Relaxed structures: P-6m2 MoP(10-10) on Pca21 HfO2(100)

5 cells of MoP(10-10) on 2 of HfO2(100), with [1-21-6] along [011]; the film is strained by −0.2% and −1.4% in the plane and +0.5% along its normal. The learned potential PET-MAD placed the film on the substrate, for up to three pairs of terminations. DFT then relaxed up to 6 Å on each side of the interface, with the rest of the substrate held and the rest of the film rigid, and the same atoms of each slab alone.

The interface (28 Hf, 25 Mo, 56 O and 25 P atoms), relaxed in r2SCAN+rVV10:
134
Lattice="5.0147 5.0371 0 -5.0147 5.0371 0 0 0 44.8" pbc="T T F"
O 0.014 3.817 6.681
O 0.014 8.854 6.681
O -2.552 6.164 6.867
O 2.463 6.164 6.867
Hf 1.203 2.534 7.615
Hf 1.203 7.571 7.615
Hf -1.223 4.989 7.797
Hf 3.792 4.989 7.797
O -2.295 3.434 8.483
O 2.72 3.434 8.483
O 0.083 1.286 8.732
O 0.083 6.323 8.732
O 0.109 3.794 9.271
O 0.11 8.831 9.271
O -2.277 5.881 9.609
O 2.738 5.881 9.609
Hf -1.196 2.518 10.206
Hf -1.197 7.554 10.206
Hf -3.836 5.009 10.531
Hf 1.179 5.009 10.531
O -2.835 3.27 11.102
O 2.18 3.27 11.102
O -0.183 1.26 11.523
O -0.183 6.297 11.523
O -0.191 3.772 11.829
O -0.191 8.809 11.829
O -2.869 5.731 12.317
O 2.146 5.731 12.317
Hf 1.165 2.522 12.835
Hf 1.165 7.559 12.835
Hf -1.165 5.04 13.177
Hf 3.85 5.04 13.177
O -2.146 3.213 13.695
O 2.869 3.213 13.695
O 0.203 1.261 14.232
O 0.203 6.298 14.232
O 0.203 3.779 14.391
O 0.203 8.816 14.391
O -2.146 5.731 14.929
O 2.869 5.731 14.929
Hf -1.165 2.521 15.447
Hf -1.165 7.559 15.447
Hf -3.849 5.04 15.788
Hf 1.165 5.04 15.788
O -2.869 3.213 16.306
O 2.146 3.213 16.306
O -0.203 1.261 16.843
O -0.203 6.298 16.843
O -0.203 3.779 17.003
O -0.203 8.816 17.003
O -2.869 5.731 17.54
O 2.146 5.731 17.54
Hf 1.165 2.522 18.058
Hf 1.165 7.559 18.058
Hf -1.165 5.04 18.399
Hf 3.85 5.04 18.399
O -2.146 3.213 18.918
O 2.869 3.213 18.918
O 0.205 1.254 19.433
O 0.2 6.296 19.423
O 0.201 3.783 19.662
O 0.181 8.816 19.656
O 2.874 5.752 20.149
O -2.158 5.742 20.176
Hf -1.19 2.521 20.69
Hf -1.14 7.54 20.693
Hf -3.855 5.004 21.028
Hf 1.188 5.07 21.014
O -2.895 3.208 21.489
O 2.224 3.264 21.58
O -0.159 1.281 22.019
O -0.124 6.327 21.992
O -0.123 3.829 22.315
O -0.181 8.857 22.447
O 2.204 5.712 22.811
O -2.86 5.813 22.788
Hf 1.176 2.481 23.176
Hf 1.212 7.511 23.425
Hf -1.205 5.06 23.601
Hf 3.793 5.007 23.792
O -2.164 3.363 23.984
O 2.729 3.227 24.355
O -0.176 1.629 24.526
O -0.202 6.595 24.571
P 0.725 9.002 25.842
P 2.745 2.874 26.038
P 1.961 5.812 25.982
P -1.196 4.787 26.133
P -0.162 1.801 26.179
Mo -0.179 6.884 26.915
Mo -2.212 2.805 27.08
Mo 0.822 3.851 27.092
Mo 3.841 4.821 27.114
Mo -3.176 5.842 27.072
P -0.681 3.325 28.927
P 2.314 4.337 28.942
P -4.685 5.343 28.933
P -1.67 6.375 28.864
P 1.302 7.365 28.854
Mo -2.687 4.337 29.847
Mo 0.312 5.366 29.84
Mo 3.319 6.366 29.848
Mo -0.679 8.358 29.848
Mo 1.329 2.318 29.857
P -0.183 1.822 31.709
P -1.186 4.844 31.709
P 1.823 5.851 31.709
P -2.189 7.866 31.709
P 0.82 8.874 31.709
Mo -2.188 2.829 32.652
Mo 0.82 3.837 32.652
Mo 3.829 4.844 32.652
Mo -3.191 5.852 32.652
Mo -0.183 6.859 32.652
P -0.682 3.333 34.518
P 2.327 4.341 34.518
P -4.694 5.348 34.518
P -1.685 6.356 34.518
P 1.324 7.363 34.518
Mo 1.323 2.325 35.455
Mo -2.689 4.34 35.455
Mo 0.32 5.347 35.455
Mo 3.329 6.354 35.455
Mo -0.683 8.369 35.455
P -0.182 1.822 37.356
P -1.185 4.844 37.356
P 1.824 5.851 37.356
P -2.188 7.866 37.356
P 0.821 8.874 37.356
Mo -2.189 2.83 38.083
Mo 0.82 3.837 38.083
Mo 3.829 4.845 38.083
Mo -3.192 5.852 38.083
Mo -0.183 6.859 38.083

The strained slab of P-6m2 MoP(10-10) alone (25 Mo and 25 P atoms), relaxed in r2SCAN+rVV10:
50
Lattice="5.0147 5.0371 0 -5.0147 5.0371 0 0 0 25.6" pbc="T T F"
P -0.151 1.892 6.762
P 2.858 2.9 6.762
P -1.154 4.914 6.762
P 1.855 5.922 6.762
P 0.852 8.944 6.762
Mo -2.156 2.899 7.801
Mo 0.852 3.907 7.801
Mo 3.861 4.914 7.801
Mo -3.159 5.922 7.801
Mo -0.151 6.929 7.801
P 0.351 0.381 9.615
P -0.652 3.403 9.615
P 2.357 4.41 9.615
P -1.655 6.425 9.615
P 1.354 7.433 9.615
Mo 1.354 2.396 10.56
Mo -2.658 4.41 10.56
Mo 0.351 5.418 10.56
Mo 3.36 6.425 10.56
Mo -0.652 8.44 10.56
P -0.151 1.892 12.418
P 2.858 2.9 12.418
P -1.154 4.914 12.418
P 1.855 5.922 12.418
P 0.852 8.944 12.418
Mo -2.156 2.9 13.361
Mo 0.853 3.907 13.361
Mo 3.861 4.915 13.361
Mo -3.159 5.922 13.361
Mo -0.15 6.929 13.361
P 0.353 0.382 15.228
P -0.65 3.404 15.228
P 2.359 4.411 15.228
P -1.652 6.426 15.228
P 1.356 7.433 15.228
Mo 1.356 2.395 16.164
Mo -2.656 4.41 16.164
Mo 0.353 5.417 16.164
Mo 3.361 6.425 16.164
Mo -0.65 8.44 16.164
P -0.15 1.892 18.065
P 2.859 2.9 18.065
P -1.153 4.914 18.065
P 1.856 5.922 18.065
P 0.853 8.944 18.065
Mo -2.156 2.9 18.793
Mo 0.852 3.908 18.793
Mo 3.861 4.915 18.793
Mo -3.159 5.922 18.793
Mo -0.15 6.93 18.793
